Relaxed structures from a DFT study of CH3CH2CH adsorbed on Ru(0001)

They can include metastable forms and reference structures, such as a clean host or a free molecule. Learned potentials proposed many of the starting structures, and made any amorphous part.

A slab (C3H6Ru64), relaxed in rev-vdW-DF2 with the first 32 atoms held:
73
Lattice="10.8425 0 0 -5.4212 9.3898 0 0 0 25" pbc="T T F"
Ru 0 1.565 6
Ru 2.711 1.565 6
Ru 5.421 1.565 6
Ru 8.132 1.565 6
Ru -1.355 3.912 6
Ru 1.355 3.912 6
Ru 4.066 3.912 6
Ru 6.777 3.912 6
Ru -2.711 6.26 6
Ru 0 6.26 6
Ru 2.711 6.26 6
Ru 5.421 6.26 6
Ru -4.066 8.607 6
Ru -1.355 8.607 6
Ru 1.355 8.607 6
Ru 4.066 8.607 6
Ru 1.355 0.783 8.138
Ru 4.066 0.783 8.138
Ru 6.777 0.783 8.138
Ru 9.487 0.783 8.138
Ru 0 3.13 8.138
Ru 2.711 3.13 8.138
Ru 5.421 3.13 8.138
Ru 8.132 3.13 8.138
Ru -1.355 5.477 8.138
Ru 1.355 5.477 8.138
Ru 4.066 5.477 8.138
Ru 6.777 5.477 8.138
Ru -2.711 7.825 8.138
Ru 0 7.825 8.138
Ru 2.711 7.825 8.138
Ru 5.421 7.825 8.138
Ru -4.047 8.61 10.236
Ru 0.016 1.553 10.267
Ru 2.712 1.557 10.273
Ru 5.436 1.565 10.27
Ru 8.132 1.566 10.271
Ru -1.349 3.906 10.27
Ru 1.359 3.907 10.268
Ru 4.073 3.912 10.274
Ru 6.785 3.903 10.271
Ru -2.709 6.263 10.267
Ru 0.003 6.255 10.268
Ru 2.715 6.255 10.268
Ru 5.422 6.253 10.273
Ru -1.357 8.606 10.276
Ru 1.366 8.602 10.274
Ru 4.066 8.6 10.274
Ru 4.105 0.803 12.329
Ru 6.781 0.77 12.333
Ru 9.455 0.797 12.327
Ru 0.013 3.102 12.334
Ru 2.707 3.119 12.334
Ru 5.419 3.133 12.332
Ru 8.146 3.136 12.333
Ru 6.776 5.431 12.329
Ru -1.366 5.499 12.333
Ru 1.354 5.474 12.331
Ru 4.063 5.469 12.332
Ru -0.01 7.824 12.333
Ru 2.706 7.821 12.333
Ru 1.353 0.836 12.415
Ru -2.667 7.79 12.408
Ru 5.414 7.82 12.357
C -3.989 8.648 13.762
H 5.792 8.035 14.05
H 2.802 0.077 15.198
C -3.559 8.892 15.207
H -2.589 6.975 15.563
H 1.101 0.141 15.694
H 6.531 7.006 16.011
C -3.382 7.596 16.006
H -3.114 7.821 17.048

A slab (C3H6Ru64), relaxed in rev-vdW-DF2 with the first 32 atoms held:
73
Lattice="10.8425 0 0 -5.4212 9.3898 0 0 0 25" pbc="T T F"
Ru 0 1.565 6
Ru 2.711 1.565 6
Ru 5.421 1.565 6
Ru 8.132 1.565 6
Ru -1.355 3.912 6
Ru 1.355 3.912 6
Ru 4.066 3.912 6
Ru 6.777 3.912 6
Ru -2.711 6.26 6
Ru 0 6.26 6
Ru 2.711 6.26 6
Ru 5.421 6.26 6
Ru -4.066 8.607 6
Ru -1.355 8.607 6
Ru 1.355 8.607 6
Ru 4.066 8.607 6
Ru 1.355 0.783 8.138
Ru 4.066 0.783 8.138
Ru 6.777 0.783 8.138
Ru 9.487 0.783 8.138
Ru 0 3.13 8.138
Ru 2.711 3.13 8.138
Ru 5.421 3.13 8.138
Ru 8.132 3.13 8.138
Ru -1.355 5.477 8.138
Ru 1.355 5.477 8.138
Ru 4.066 5.477 8.138
Ru 6.777 5.477 8.138
Ru -2.711 7.825 8.138
Ru 0 7.825 8.138
Ru 2.711 7.825 8.138
Ru 5.421 7.825 8.138
Ru -0.002 6.25 10.236
Ru 0.01 1.555 10.27
Ru 2.722 1.563 10.275
Ru 5.43 1.562 10.265
Ru 8.139 1.561 10.27
Ru -1.348 3.921 10.269
Ru 1.361 3.913 10.288
Ru 4.073 3.913 10.264
Ru 6.786 3.909 10.266
Ru -2.693 6.251 10.267
Ru 2.713 6.255 10.284
Ru 5.426 6.253 10.273
Ru -4.066 8.609 10.27
Ru -1.35 8.608 10.269
Ru 1.36 8.607 10.274
Ru 4.073 8.601 10.272
Ru 1.367 0.792 12.332
Ru 4.069 0.781 12.327
Ru 6.785 0.789 12.331
Ru 9.484 0.782 12.328
Ru -0.003 3.071 12.325
Ru 2.726 3.107 12.326
Ru 5.425 3.131 12.329
Ru 8.149 3.144 12.335
Ru 4.09 5.479 12.331
Ru 6.801 5.474 12.336
Ru -2.749 7.841 12.322
Ru 5.421 7.812 12.33
Ru 2.757 7.854 12.332
Ru -1.42 5.439 12.421
Ru 1.413 5.458 12.436
Ru 0.017 7.884 12.36
C -0.071 6.255 13.722
H -0.32 7.371 14.103
H 1.666 5.006 14.279
C 0.781 5.617 14.785
H 0.243 4.788 15.271
H 1.988 7.361 15.253
C 1.436 6.567 15.78
H 2.139 6.031 16.432
H 0.667 7.04 16.409

A slab (C3H6Ru64), relaxed in rev-vdW-DF2 with the first 32 atoms held:
73
Lattice="10.8425 0 0 -5.4212 9.3898 0 0 0 25" pbc="T T F"
Ru 0 1.565 6
Ru 2.711 1.565 6
Ru 5.421 1.565 6
Ru 8.132 1.565 6
Ru -1.355 3.912 6
Ru 1.355 3.912 6
Ru 4.066 3.912 6
Ru 6.777 3.912 6
Ru -2.711 6.26 6
Ru 0 6.26 6
Ru 2.711 6.26 6
Ru 5.421 6.26 6
Ru -4.066 8.607 6
Ru -1.355 8.607 6
Ru 1.355 8.607 6
Ru 4.066 8.607 6
Ru 1.355 0.783 8.138
Ru 4.066 0.783 8.138
Ru 6.777 0.783 8.138
Ru 9.487 0.783 8.138
Ru 0 3.13 8.138
Ru 2.711 3.13 8.138
Ru 5.421 3.13 8.138
Ru 8.132 3.13 8.138
Ru -1.355 5.477 8.138
Ru 1.355 5.477 8.138
Ru 4.066 5.477 8.138
Ru 6.777 5.477 8.138
Ru -2.711 7.825 8.138
Ru 0 7.825 8.138
Ru 2.711 7.825 8.138
Ru 5.421 7.825 8.138
Ru -2.703 6.241 10.238
Ru 0.01 1.558 10.273
Ru 2.717 1.562 10.268
Ru 5.426 1.559 10.273
Ru 8.139 1.551 10.272
Ru -1.354 3.913 10.278
Ru 1.36 3.912 10.269
Ru 4.073 3.911 10.268
Ru 6.784 3.915 10.276
Ru -0.001 6.256 10.265
Ru 2.719 6.257 10.27
Ru 5.438 6.252 10.264
Ru -4.059 8.61 10.274
Ru -1.35 8.61 10.274
Ru 1.367 8.606 10.271
Ru 4.065 8.608 10.271
Ru 1.356 0.788 12.333
Ru 4.073 0.789 12.333
Ru 6.771 0.778 12.332
Ru 9.501 0.78 12.333
Ru 0.002 3.136 12.332
Ru 2.712 3.132 12.331
Ru 5.421 3.136 12.334
Ru 8.131 3.088 12.335
Ru 1.33 5.476 12.333
Ru 4.098 5.48 12.334
Ru 0.038 7.847 12.327
Ru 2.712 7.81 12.333
Ru 5.393 7.844 12.325
Ru -1.304 5.461 12.405
Ru 6.731 5.455 12.409
Ru -2.711 7.824 12.358
C -2.7 6.151 13.779
H -2.727 7.378 14.047
H 7.563 3.617 14.908
H -1.529 3.878 15.162
C -2.722 5.701 15.242
C 8.31 4.205 15.474
H 7.158 6.027 15.678
H -1.934 6.256 15.784
H 8.182 3.961 16.54

A slab (C3H6Ru64), relaxed in rev-vdW-DF2 with the first 32 atoms held:
73
Lattice="10.8425 0 0 -5.4212 9.3898 0 0 0 25" pbc="T T F"
Ru 0 1.565 6
Ru 2.711 1.565 6
Ru 5.421 1.565 6
Ru 8.132 1.565 6
Ru -1.355 3.912 6
Ru 1.355 3.912 6
Ru 4.066 3.912 6
Ru 6.777 3.912 6
Ru -2.711 6.26 6
Ru 0 6.26 6
Ru 2.711 6.26 6
Ru 5.421 6.26 6
Ru -4.066 8.607 6
Ru -1.355 8.607 6
Ru 1.355 8.607 6
Ru 4.066 8.607 6
Ru 1.355 0.783 8.138
Ru 4.066 0.783 8.138
Ru 6.777 0.783 8.138
Ru 9.487 0.783 8.138
Ru 0 3.13 8.138
Ru 2.711 3.13 8.138
Ru 5.421 3.13 8.138
Ru 8.132 3.13 8.138
Ru -1.355 5.477 8.138
Ru 1.355 5.477 8.138
Ru 4.066 5.477 8.138
Ru 6.777 5.477 8.138
Ru -2.711 7.825 8.138
Ru 0 7.825 8.138
Ru 2.711 7.825 8.138
Ru 5.421 7.825 8.138
Ru -0.001 6.25 10.236
Ru 0.01 1.555 10.272
Ru 2.722 1.563 10.275
Ru 5.43 1.562 10.265
Ru 8.139 1.56 10.269
Ru -1.349 3.921 10.27
Ru 1.361 3.913 10.289
Ru 4.072 3.912 10.264
Ru 6.786 3.909 10.266
Ru -2.695 6.251 10.264
Ru 2.713 6.255 10.284
Ru 5.425 6.253 10.273
Ru -4.067 8.61 10.27
Ru -1.349 8.607 10.27
Ru 1.358 8.606 10.275
Ru 4.074 8.602 10.272
Ru 1.368 0.79 12.332
Ru 4.071 0.78 12.327
Ru 6.785 0.787 12.332
Ru 9.484 0.78 12.328
Ru -0.003 3.072 12.328
Ru 2.727 3.105 12.326
Ru 5.426 3.13 12.329
Ru 8.143 3.141 12.334
Ru 4.09 5.479 12.331
Ru 6.801 5.473 12.335
Ru -2.748 7.842 12.321
Ru 5.42 7.813 12.33
Ru 2.757 7.855 12.331
Ru -1.424 5.439 12.415
Ru 1.414 5.456 12.44
Ru 0.016 7.876 12.362
C -0.076 6.234 13.727
H -0.312 7.352 14.103
H 1.724 5.068 14.283
C 0.771 5.577 14.781
H -0.294 3.683 14.921
H 1.25 6.333 15.425
C 0.119 4.459 15.589
H -0.715 4.864 16.181
H 0.846 3.987 16.265
